Relaxed structures: Fm-3m NaCl(100) on F-43m CuBr(100)

2 cells of NaCl(100) on 2 of CuBr(100), with [010] along [001]; the film is strained by +1.3% and +1.3% in the plane and −0.3% along its normal. The learned potential PET-MAD placed the film on the substrate, for up to three pairs of terminations. DFT then relaxed up to 6 Å on each side of the interface, with the rest of the substrate held and the rest of the film rigid, and the same atoms of each slab alone.

The interface (16 Br, 14 Cl, 16 Cu and 14 Na atoms), relaxed in r2SCAN+rVV10:
60
Lattice="3.9765 3.9765 0 -3.9765 3.9765 0 0 0 53.76" pbc="T T F"
Br -1.724 3.981 7.236
Br 1.783 3.982 7.25
Cu -3.946 3.954 7.725
Cu 1.966 1.979 8.613
Cu 1.96 5.986 8.616
Br -0.011 1.989 10.155
Br -0.012 5.964 10.158
Cu 0 0 11.553
Cu 0 3.977 11.553
Br -1.988 3.977 12.959
Br 1.988 3.976 12.959
Cu -1.988 1.988 14.365
Cu 1.988 1.988 14.365
Br 0 1.988 15.771
Br 0 5.965 15.771
Cu 0 0 17.177
Cu 0 3.977 17.177
Br -1.988 3.977 18.583
Br 1.988 3.976 18.583
Cu -1.988 1.988 19.988
Cu 1.988 1.988 19.988
Br 0 1.988 21.394
Br 0 5.965 21.394
Cu 0.134 3.976 22.794
Cu 3.796 3.976 22.796
Br -2.009 3.975 24.035
Br 1.963 3.975 24.339
Cu -1.909 2.209 25.67
Cu -1.91 5.743 25.669
Br 0.048 1.843 27.006
Br 0.048 6.105 27.006
Cu -0.983 3.974 27.385
Cl -1.745 3.975 29.666
Na 0.222 1.955 29.891
Cl 2.172 3.975 29.942
Na 0.221 5.995 29.891
Cl 0.222 1.979 32.641
Na -1.753 3.978 32.625
Na 2.2 3.978 32.643
Cl 0.223 5.977 32.64
Na 0.227 1.994 35.414
Cl -1.762 3.983 35.414
Cl 2.215 3.983 35.414
Na 0.227 5.971 35.414
Cl 0.227 1.994 38.182
Na -1.762 3.983 38.182
Na 2.215 3.983 38.182
Cl 0.227 5.971 38.182
Na 0.227 1.994 40.95
Cl -1.762 3.983 40.95
Cl 2.215 3.983 40.95
Na 0.227 5.971 40.95
Cl 0.228 1.993 43.705
Na -1.75 3.988 43.736
Na 2.226 3.988 43.736
Cl 0.228 5.97 43.705
Na 0.23 1.993 46.433
Na 0.23 5.97 46.433
Cl -1.759 3.98 46.536
Cl 2.217 3.98 46.536

The strained slab of Fm-3m NaCl(100) alone (14 Cl and 14 Na atoms), relaxed in r2SCAN+rVV10:
28
Lattice="3.9765 3.9765 0 -3.9765 3.9765 0 0 0 30.24" pbc="T T F"
Cl -1.757 3.975 6.767
Cl 2.214 3.973 6.767
Na 0.231 1.983 6.867
Na 0.231 5.961 6.876
Cl 0.224 1.985 9.592
Na -1.763 3.978 9.556
Na 2.213 3.974 9.556
Cl 0.226 5.965 9.595
Na 0.224 1.993 12.351
Cl -1.764 3.981 12.351
Cl 2.212 3.981 12.351
Na 0.224 5.969 12.351
Cl 0.224 1.993 15.119
Na -1.764 3.981 15.119
Na 2.212 3.981 15.119
Cl 0.224 5.969 15.119
Na 0.224 1.993 17.887
Cl -1.764 3.981 17.887
Cl 2.212 3.981 17.887
Na 0.224 5.969 17.887
Cl 0.225 1.991 20.643
Cl 0.225 5.968 20.643
Na -1.753 3.986 20.674
Na 2.224 3.986 20.674
Na 0.227 1.992 23.37
Na 0.227 5.968 23.37
Cl -1.762 3.978 23.473
Cl 2.215 3.978 23.473

The interface (16 Br, 14 Cl, 16 Cu and 14 Na atoms), relaxed in r2SCAN+rVV10:
60
Lattice="3.9765 3.9765 0 -3.9765 3.9765 0 0 0 56" pbc="T T F"
Br 1.957 3.978 6.757
Cu 1.988 2.698 8.671
Cu 1.988 5.256 8.672
Br -0.003 1.989 9.848
Br -0.004 5.969 9.847
Cu -0.002 0.002 11.245
Cu 0.003 3.979 11.243
Br -1.988 3.977 12.664
Br 1.988 3.976 12.664
Cu -1.988 1.988 14.07
Cu 1.988 1.988 14.07
Br 0 1.988 15.476
Br 0 5.965 15.476
Cu 0 0 16.882
Cu 0 3.977 16.882
Br -1.988 3.977 18.288
Br 1.988 3.976 18.288
Cu -1.988 1.988 19.694
Cu 1.988 1.988 19.694
Br 0 1.988 21.099
Br 0 5.965 21.099
Cu 0 0 22.505
Cu 0 3.977 22.505
Br -1.988 3.937 23.895
Br 1.988 4.152 23.897
Cu 2.017 2.104 25.042
Cu -1.991 2.279 25.701
Br 0.144 1.728 26.628
Br -0.134 5.696 26.649
Cu -3.229 3.482 27.849
Cu -0.766 3.439 27.873
Br -1.995 4.273 29.626
Cl -0.011 1.408 32.532
Cl 0.004 5.384 32.531
Na -1.993 3.375 32.631
Na 1.985 3.388 32.639
Na 0.002 1.407 35.342
Na 0.003 5.383 35.342
Cl -1.986 3.396 35.358
Cl 1.991 3.393 35.358
Cl 0.001 1.405 38.127
Na -1.987 3.393 38.127
Na 1.99 3.393 38.127
Cl 0.001 5.382 38.127
Na 0.001 1.405 40.895
Cl -1.987 3.393 40.895
Cl 1.99 3.393 40.895
Na 0.001 5.382 40.895
Cl 0.001 1.405 43.663
Na -1.987 3.393 43.663
Na 1.99 3.393 43.663
Cl 0.001 5.382 43.663
Na 0.013 1.41 46.45
Cl -1.986 3.392 46.418
Cl 1.991 3.392 46.418
Na 0.013 5.387 46.45
Na -1.983 3.392 49.146
Na 1.993 3.392 49.146
Cl 0.004 1.402 49.249
Cl 0.004 5.379 49.249
